Relaxed structures from a DFT study of C on Si's site at the Frank partial of interstitial type in Si (Fd-3m)

They can include metastable forms and reference structures, such as a clean host or a free molecule. Learned potentials proposed many of the starting structures, and made any amorphous part.

The defect in the dipole's cell (CSi623), relaxed in r2SCAN:
624
Lattice="20.0514 -20.3168 -0.0005 20.2121 20.3168 -0.0013 0 0 15.3992" pbc="T T T"
Si 25.356 -12.39 0.019
Si 18.633 -9.792 0.017
Si 14.115 -9.177 0.003
Si 20.885 -9.027 0.038
Si 14.133 -6.783 0.042
Si 25.558 6.788 0.041
Si 18.795 9.022 0.039
Si 25.576 9.18 0.002
Si 21.042 9.775 0.017
Si 14.335 12.407 0.02
Si 25.372 -10.046 0.058
Si 27.656 -9.514 0.102
Si 27.654 -7.131 0.118
Si 20.916 -6.671 0.078
Si 29.917 -6.547 0.13
Si 23.197 -5.974 0.099
Si 16.367 -5.905 0.066
Si 23.244 -3.596 0.14
Si 16.381 -3.524 0.117
Si 11.798 -2.819 0.12
Si 18.66 -2.74 0.128
Si 21.034 2.751 0.128
Si 27.894 2.831 0.117
Si 23.312 3.533 0.118
Si 16.448 3.605 0.14
Si 23.324 5.914 0.066
Si 16.491 5.982 0.1
Si 9.774 6.565 0.131
Si 18.77 6.671 0.079
Si 12.038 7.148 0.119
Si 12.035 9.532 0.102
Si 14.319 10.062 0.058
Si 29.938 -4.149 0.175
Si 25.532 -2.881 0.167
Si 18.709 -0.367 0.192
Si 20.986 0.378 0.192
Si 14.162 2.895 0.167
Si 9.755 4.166 0.176
Si 25.524 -0.458 0.279
Si 14.172 0.471 0.279
Si 11.911 -0.298 0.426
Si 27.785 0.319 0.42
Si 33.816 1.233 1.326
Si 31.497 1.374 1.402
Si 8.297 -1.342 1.472
Si 6.01 -1.137 1.596
Si 33.778 -1.047 1.612
Si 19.68 -19.144 1.715
Si 35.852 -1.949 1.725
Si 5.944 1.124 1.654
Si 3.833 1.956 1.736
Si 37.723 1.973 1.682
Si 22.08 18.353 1.725
Si 19.933 19.166 1.744
Si 17.559 -16.008 1.834
Si 13.108 -13.283 1.831
Si 6.383 -4.769 1.839
Si 8.503 -3.639 1.838
Si 31.199 3.645 1.832
Si 33.354 4.685 1.778
Si 19.926 15.232 1.843
Si 22.124 16.012 1.832
Si 24.116 -16.062 1.867
Si 19.752 -15.21 1.852
Si 26.44 -13.25 1.943
Si 19.749 -12.88 1.895
Si 15.262 -12.256 1.879
Si 21.984 -12.147 1.917
Si 15.272 -9.895 1.919
Si 10.81 -9.589 1.889
Si 17.498 -9.031 1.943
Si 10.857 -7.207 1.887
Si 33.334 -4.727 1.896
Si 35.626 -4.244 1.864
Si 6.36 4.74 1.897
Si 28.837 7.208 1.887
Si 22.191 9.034 1.945
Si 28.885 9.586 1.89
Si 24.419 9.89 1.924
Si 17.704 12.156 1.919
Si 24.428 12.247 1.885
Si 19.934 12.897 1.892
Si 26.612 13.221 1.865
Si 13.252 13.265 1.946
Si 28.739 -10.434 2.03
Si 22.009 -9.811 1.96
Si 24.285 -9.178 1.984
Si 31 -7.483 2.04
Si 24.311 -6.813 2.021
Si 17.517 -6.667 1.986
Si 26.593 -6.188 2.046
Si 12.977 -6.041 1.97
Si 19.779 -5.887 2.006
Si 12.966 -3.602 2.035
Si 19.813 -3.522 2.048
Si 15.226 -2.741 2.05
Si 24.467 2.75 2.049
Si 19.881 3.53 2.049
Si 26.727 3.61 2.034
Si 19.912 5.894 2.007
Si 26.715 6.047 1.969
Si 13.104 6.211 2.047
Si 22.174 6.671 1.987
Si 15.385 6.831 2.022
Si 8.692 7.502 2.041
Si 15.407 9.195 1.986
Si 17.683 9.821 1.961
Si 10.953 10.453 2.031
Si 26.636 -3.778 2.082
Si 28.916 -3.121 2.131
Si 22.101 -2.788 2.067
Si 22.128 -0.41 2.124
Si 17.569 0.421 2.125
Si 17.592 2.799 2.068
Si 10.789 3.157 2.136
Si 13.068 3.802 2.083
Si 15.301 -0.343 2.177
Si 24.396 0.354 2.178
Si 28.858 -0.672 2.408
Si 10.873 0.717 2.426
Si 8.82 -0.071 3.335
Si 30.931 0.133 3.283
Si 34.652 1.925 3.44
Si 5.027 -1.926 3.541
Si 32.588 -1.533 3.545
Si 2.872 -1.156 3.642
Si 2.805 1.157 3.647
Si 36.803 1.172 3.641
Si 7.146 1.595 3.574
Si 20.709 -18.343 3.654
Si 36.843 -1.14 3.653
Si 34.514 4.208 3.744
Si 18.928 18.359 3.676
Si 20.826 -16.004 3.772
Si 23.045 -15.264 3.795
Si 16.463 -15.236 3.76
Si 16.429 -12.916 3.805
Si 23.076 -12.95 3.839
Si 18.641 -12.105 3.823
Si 11.964 -10.275 3.801
Si 14.116 -9.184 3.847
Si 9.708 -6.55 3.802
Si 5.178 -4.216 3.754
Si 9.726 -4.157 3.787
Si 32.266 -3.826 3.801
Si 7.442 3.88 3.818
Si 29.972 4.152 3.783
Si 29.989 6.54 3.795
Si 32.142 7.665 3.768
Si 27.739 10.245 3.816
Si 21.046 12.119 3.821
Si 27.783 12.609 3.794
Si 23.26 12.922 3.806
Si 16.614 12.963 3.84
Si 23.221 15.244 3.762
Si 16.644 15.277 3.794
Si 18.86 16.017 3.773
Si 25.356 -12.388 3.868
Si 25.375 -10.043 3.907
Si 18.648 -9.764 3.866
Si 20.896 -9.011 3.887
Si 14.133 -6.788 3.888
Si 20.923 -6.66 3.928
Si 23.203 -5.968 3.949
Si 16.367 -5.908 3.915
Si 23.325 5.914 3.916
Si 18.771 6.671 3.929
Si 25.56 6.788 3.891
Si 18.795 9.022 3.889
Si 25.577 9.18 3.852
Si 21.042 9.777 3.865
Si 14.319 10.062 3.909
Si 14.335 12.406 3.871
Si 27.66 -9.508 3.951
Si 27.662 -7.121 3.968
Si 29.927 -6.532 3.979
Si 29.953 -4.128 4.02
Si 23.248 -3.592 3.989
Si 16.381 -3.525 3.966
Si 25.536 -2.88 4.016
Si 11.797 -2.819 3.97
Si 18.66 -2.741 3.978
Si 18.71 -0.368 4.042
Si 20.987 0.377 4.042
Si 21.035 2.75 3.978
Si 27.898 2.827 3.968
Si 14.162 2.895 4.017
Si 23.313 3.533 3.967
Si 16.448 3.606 3.99
Si 9.754 4.166 4.026
Si 16.491 5.983 3.95
Si 9.774 6.564 3.981
Si 12.038 7.148 3.969
Si 12.035 9.531 3.952
Si 25.537 -0.46 4.125
Si 14.17 0.471 4.13
Si 11.909 -0.298 4.277
Si 27.802 0.313 4.268
Si 8.294 -1.342 5.323
Si 31.408 1.361 5.309
Si 6.006 -1.137 5.444
Si 33.694 1.163 5.402
Si 33.752 -1.096 5.505
Si 5.933 1.125 5.496
Si 19.735 -19.145 5.597
Si 35.855 -1.941 5.584
Si 3.818 1.955 5.575
Si 37.801 1.981 5.579
Si 22.084 18.351 5.579
Si 19.938 19.161 5.596
Si 24.114 -16.063 5.716
Si 17.56 -15.995 5.681
Si 19.754 -15.204 5.701
Si 13.086 -13.224 5.712
Si 19.753 -12.873 5.745
Si 15.264 -12.239 5.733
Si 10.818 -9.603 5.729
Si 10.86 -7.217 5.731
Si 6.383 -4.77 5.688
Si 33.333 -4.708 5.737
Si 35.629 -4.239 5.716
Si 8.503 -3.64 5.689
Si 31.194 3.65 5.689
Si 6.359 4.74 5.746
Si 33.315 4.769 5.681
Si 28.844 7.203 5.732
Si 28.888 9.581 5.737
Si 24.428 12.247 5.735
Si 19.937 12.887 5.746
Si 26.613 13.22 5.715
Si 19.935 15.218 5.702
Si 22.129 16.01 5.683
Si 26.439 -13.25 5.793
Si 21.988 -12.144 5.767
Si 15.273 -9.883 5.772
Si 22.011 -9.808 5.809
Si 24.287 -9.177 5.834
Si 17.501 -9.023 5.794
Si 17.519 -6.661 5.836
Si 12.977 -6.045 5.817
Si 26.719 6.046 5.818
Si 22.175 6.672 5.837
Si 22.191 9.035 5.794
Si 15.405 9.197 5.837
Si 17.681 9.822 5.81
Si 24.421 9.889 5.774
Si 17.703 12.158 5.768
Si 13.251 13.279 5.79
Si 28.739 -10.432 5.88
Si 31.002 -7.478 5.889
Si 24.311 -6.813 5.87
Si 26.592 -6.191 5.896
Si 19.782 -5.883 5.856
Si 26.632 -3.783 5.932
Si 12.966 -3.605 5.883
Si 19.815 -3.518 5.898
Si 22.105 -2.785 5.917
Si 15.226 -2.742 5.898
Si 17.593 2.798 5.917
Si 24.47 2.752 5.899
Si 19.881 3.53 5.899
Si 26.73 3.611 5.883
Si 13.067 3.802 5.933
Si 19.913 5.894 5.857
Si 13.104 6.211 5.897
Si 15.384 6.832 5.872
Si 8.691 7.503 5.89
Si 10.954 10.456 5.88
Si 28.911 -3.133 5.985
Si 22.134 -0.408 5.973
Si 15.302 -0.345 6.026
Si 17.569 0.42 5.973
Si 24.405 0.355 6.025
Si 10.788 3.157 5.986
Si 28.83 -0.696 6.276
Si 10.867 0.717 6.278
Si 8.81 -0.065 7.185
Si 30.883 0.094 7.179
Si 5.031 -1.927 7.393
Si 32.552 -1.566 7.43
Si 7.126 1.596 7.424
Si 34.644 1.934 7.408
Si 20.751 -18.341 7.527
Si 2.876 -1.157 7.496
Si 36.848 -1.141 7.511
Si 2.837 1.156 7.511
Si 36.798 1.17 7.491
Si 18.932 18.357 7.527
Si 20.829 -16 7.622
Si 23.046 -15.262 7.645
Si 16.469 -15.229 7.613
Si 5.18 -4.217 7.604
Si 9.728 -4.166 7.636
Si 29.969 4.163 7.636
Si 34.517 4.223 7.599
Si 32.126 7.704 7.644
Si 27.785 12.606 7.644
Si 23.224 15.243 7.614
Si 16.645 15.277 7.645
Si 18.861 16.015 7.622
Si 16.432 -12.909 7.655
Si 23.078 -12.948 7.69
Si 25.357 -12.388 7.719
Si 18.644 -12.1 7.674
Si 11.958 -10.249 7.665
Si 18.65 -9.76 7.716
Si 14.116 -9.175 7.701
Si 20.898 -9.009 7.738
Si 14.133 -6.782 7.741
Si 9.714 -6.562 7.652
Si 32.258 -3.854 7.667
Si 7.439 3.879 7.668
Si 29.988 6.551 7.651
Si 25.563 6.787 7.741
Si 18.795 9.022 7.738
Si 25.579 9.18 7.702
Si 21.043 9.773 7.717
Si 27.744 10.241 7.665
Si 21.048 12.114 7.675
Si 14.332 12.418 7.721
Si 23.261 12.921 7.656
Si 16.614 12.964 7.69
Si 25.374 -10.043 7.757
Si 27.658 -9.51 7.802
Si 27.658 -7.126 7.818
Si 20.925 -6.657 7.778
Si 29.922 -6.54 7.83
Si 23.205 -5.966 7.799
Si 16.368 -5.904 7.766
Si 23.251 -3.589 7.84
Si 16.382 -3.523 7.817
Si 11.798 -2.823 7.819
Si 18.66 -2.74 7.827
Si 21.035 2.751 7.827
Si 27.898 2.829 7.819
Si 23.314 3.534 7.817
Si 16.448 3.604 7.839
Si 23.327 5.915 7.766
Si 16.491 5.982 7.799
Si 9.773 6.564 7.831
Si 18.77 6.671 7.778
Si 12.037 7.148 7.818
Si 12.035 9.533 7.801
Si 14.317 10.07 7.758
Si 29.946 -4.14 7.876
Si 25.539 -2.876 7.868
Si 18.712 -0.367 7.89
Si 20.989 0.378 7.889
Si 14.162 2.894 7.867
Si 9.752 4.165 7.875
Si 25.534 -0.455 7.982
Si 14.17 0.47 7.978
Si 11.909 -0.301 8.124
Si 27.799 0.316 8.133
Si 8.293 -1.342 9.171
Si 31.407 1.357 9.178
Si 6.005 -1.138 9.298
Si 19.736 -19.144 9.449
Si 35.854 -1.941 9.44
Si 33.749 -1.099 9.368
Si 5.931 1.124 9.362
Si 33.69 1.161 9.364
Si 3.816 1.954 9.45
Si 37.803 1.983 9.422
Si 22.084 18.351 9.431
Si 19.938 19.162 9.449
Si 17.56 -15.994 9.533
Si 6.383 -4.77 9.539
Si 8.503 -3.641 9.536
Si 31.194 3.649 9.537
Si 33.314 4.771 9.531
Si 22.129 16.01 9.533
Si 24.114 -16.064 9.567
Si 19.754 -15.203 9.552
Si 13.086 -13.223 9.569
Si 26.439 -13.25 9.643
Si 19.754 -12.872 9.595
Si 15.264 -12.238 9.585
Si 21.989 -12.142 9.618
Si 15.273 -9.882 9.624
Si 10.818 -9.603 9.6
Si 17.501 -9.022 9.645
Si 10.86 -7.218 9.592
Si 33.332 -4.704 9.606
Si 35.629 -4.24 9.567
Si 6.359 4.74 9.596
Si 28.845 7.202 9.591
Si 22.191 9.035 9.646
Si 28.888 9.581 9.592
Si 24.421 9.89 9.623
Si 17.703 12.157 9.617
Si 24.428 12.247 9.586
Si 19.937 12.887 9.596
Si 26.613 13.22 9.564
Si 13.25 13.281 9.649
Si 19.935 15.218 9.552
Si 28.739 -10.433 9.73
Si 22.012 -9.806 9.66
Si 24.288 -9.175 9.684
Si 31.002 -7.48 9.74
Si 24.313 -6.81 9.721
Si 17.519 -6.66 9.687
Si 26.595 -6.186 9.747
Si 12.978 -6.045 9.671
Si 19.781 -5.883 9.706
Si 12.966 -3.605 9.735
Si 19.814 -3.519 9.748
Si 15.226 -2.742 9.749
Si 24.468 2.752 9.749
Si 19.881 3.53 9.748
Si 26.729 3.61 9.734
Si 19.913 5.894 9.706
Si 26.719 6.046 9.671
Si 13.104 6.211 9.746
Si 22.174 6.672 9.687
Si 15.384 6.831 9.72
Si 8.691 7.502 9.741
Si 15.405 9.197 9.683
Si 17.682 9.822 9.66
Si 10.954 10.455 9.73
Si 26.638 -3.775 9.784
Si 28.921 -3.124 9.839
Si 22.103 -2.786 9.767
Si 22.128 -0.409 9.823
Si 17.569 0.42 9.823
Si 17.592 2.798 9.767
Si 10.789 3.156 9.835
Si 13.067 3.802 9.782
Si 15.301 -0.345 9.875
Si 24.394 0.356 9.876
Si 28.858 -0.681 10.146
Si 10.873 0.715 10.125
Si 8.82 -0.071 11.033
Si 30.919 0.129 11.079
Si 5.027 -1.926 11.246
Si 32.591 -1.52 11.327
Si 2.871 -1.156 11.35
Si 36.806 1.174 11.337
Si 7.146 1.595 11.273
Si 20.704 -18.344 11.404
Si 36.841 -1.139 11.369
Si 2.801 1.157 11.377
Si 34.65 1.922 11.382
Si 34.512 4.219 11.449
Si 18.926 18.359 11.378
Si 20.828 -16.003 11.472
Si 23.046 -15.264 11.494
Si 16.464 -15.232 11.465
Si 16.43 -12.913 11.505
Si 23.076 -12.949 11.54
Si 18.642 -12.103 11.524
Si 11.965 -10.273 11.53
Si 9.708 -6.551 11.502
Si 5.178 -4.216 11.455
Si 9.726 -4.158 11.485
Si 32.274 -3.819 11.539
Si 7.442 3.881 11.517
Si 29.972 4.149 11.49
Si 29.991 6.539 11.507
Si 32.142 7.668 11.519
Si 27.739 10.245 11.515
Si 21.045 12.119 11.528
Si 27.783 12.609 11.494
Si 23.26 12.922 11.507
Si 16.614 12.962 11.54
Si 23.221 15.244 11.466
Si 16.645 15.275 11.495
Si 18.86 16.017 11.472
Si 25.356 -12.388 11.569
Si 25.375 -10.043 11.607
Si 18.648 -9.763 11.567
Si 14.116 -9.183 11.556
Si 20.897 -9.011 11.588
Si 14.134 -6.787 11.593
Si 20.923 -6.659 11.628
Si 23.202 -5.968 11.649
Si 16.367 -5.908 11.617
Si 23.325 5.914 11.616
Si 16.491 5.983 11.648
Si 18.771 6.671 11.627
Si 25.559 6.788 11.59
Si 18.795 9.022 11.587
Si 25.577 9.18 11.551
Si 21.042 9.777 11.568
Si 14.319 10.062 11.607
Si 14.335 12.407 11.568
Si 27.66 -9.507 11.652
Si 27.662 -7.121 11.668
Si 29.929 -6.534 11.68
Si 29.959 -4.13 11.728
Si 23.247 -3.591 11.689
Si 16.381 -3.525 11.667
Si 25.534 -2.878 11.717
Si 11.798 -2.819 11.669
Si 18.66 -2.741 11.678
Si 18.709 -0.368 11.741
Si 20.986 0.378 11.741
Si 21.034 2.75 11.677
Si 27.895 2.828 11.67
Si 14.162 2.895 11.716
Si 23.312 3.533 11.667
Si 16.448 3.605 11.689
Si 9.754 4.165 11.725
Si 9.774 6.564 11.68
Si 12.038 7.147 11.668
Si 12.035 9.531 11.651
Si 25.524 -0.457 11.828
Si 14.172 0.471 11.828
Si 11.911 -0.298 11.975
Si 27.783 0.317 11.974
Si 8.297 -1.342 13.021
Si 6.01 -1.137 13.146
Si 31.535 1.373 13.094
Si 5.944 1.124 13.202
Si 19.674 -19.146 13.334
Si 35.855 -1.954 13.3
Si 33.781 -1.045 13.275
Si 3.833 1.956 13.286
Si 37.719 1.975 13.318
Si 22.078 18.354 13.285
Si 19.93 19.165 13.302
Si 24.116 -16.062 13.417
Si 17.563 -16.002 13.378
Si 19.756 -15.209 13.4
Si 19.749 -12.88 13.446
Si 15.266 -12.252 13.44
Si 10.811 -9.59 13.441
Si 10.857 -7.208 13.436
Si 6.383 -4.77 13.388
Si 33.338 -4.725 13.449
Si 35.63 -4.248 13.42
Si 8.503 -3.639 13.387
Si 31.195 3.651 13.397
Si 6.36 4.74 13.446
Si 33.339 4.708 13.416
Si 28.838 7.206 13.435
Si 28.885 9.585 13.439
Si 24.428 12.247 13.435
Si 26.612 13.221 13.414
Si 19.926 15.232 13.411
Si 22.124 16.012 13.385
Si 13.107 -13.268 13.451
Si 26.44 -13.25 13.493
Si 21.984 -12.147 13.468
Si 15.273 -9.892 13.478
Si 22.008 -9.812 13.51
Si 24.284 -9.18 13.535
Si 17.499 -9.029 13.496
Si 17.518 -6.665 13.538
Si 12.977 -6.041 13.52
Si 33.856 1.228 13.466
Si 26.715 6.048 13.519
Si 22.174 6.671 13.537
Si 22.191 9.034 13.495
Si 15.407 9.195 13.534
Si 17.683 9.821 13.51
Si 24.419 9.89 13.473
Si 17.704 12.157 13.468
Si 19.934 12.897 13.45
Si 13.252 13.266 13.493
Si 28.739 -10.434 13.579
Si 31.001 -7.482 13.589
Si 24.308 -6.816 13.57
Si 26.588 -6.194 13.596
Si 19.779 -5.886 13.557
Si 26.627 -3.786 13.632
Si 12.966 -3.602 13.584
Si 19.813 -3.521 13.599
Si 22.101 -2.787 13.617
Si 15.226 -2.741 13.599
Si 17.592 2.799 13.617
Si 24.466 2.752 13.599
Si 19.88 3.53 13.598
Si 26.726 3.613 13.583
Si 13.068 3.802 13.632
Si 19.912 5.894 13.556
Si 13.104 6.211 13.596
Si 15.385 6.831 13.57
Si 8.692 7.502 13.59
Si 10.953 10.453 13.58
Si 28.905 -3.137 13.684
Si 22.127 -0.41 13.673
Si 15.302 -0.343 13.726
Si 17.569 0.421 13.673
Si 24.393 0.356 13.726
Si 10.789 3.157 13.685
Si 28.816 -0.697 13.966
Si 10.873 0.717 13.975
Si 8.82 -0.07 14.883
Si 30.863 0.075 14.876
Si 5.034 -1.928 15.093
Si 32.532 -1.598 15.136
Si 7.145 1.595 15.123
C 34.665 1.91 15.127
Si 20.746 -18.343 15.227
Si 2.88 -1.157 15.195
Si 36.792 -1.058 15.211
Si 2.833 1.155 15.21
Si 36.495 1.279 15.185
Si 18.885 18.411 15.228
Si 20.83 -16.002 15.322
Si 16.417 -15.332 15.309
Si 23.046 -15.263 15.344
Si 5.18 -4.217 15.304
Si 9.726 -4.158 15.336
Si 34.532 3.86 15.261
Si 29.966 4.166 15.339
Si 32.125 7.699 15.346
Si 27.783 12.609 15.344
Si 23.222 15.244 15.314
Si 16.643 15.27 15.346
Si 18.839 16.054 15.322
Si 16.397 -12.986 15.354
Si 23.077 -12.95 15.389
Si 18.615 -12.144 15.374
Si 11.957 -10.251 15.367
Si 9.708 -6.551 15.351
Si 32.252 -3.879 15.369
Si 7.442 3.881 15.367
Si 29.983 6.552 15.351
Si 27.739 10.244 15.365
Si 21.047 12.116 15.374
Si 23.26 12.923 15.356
Si 16.615 12.958 15.39
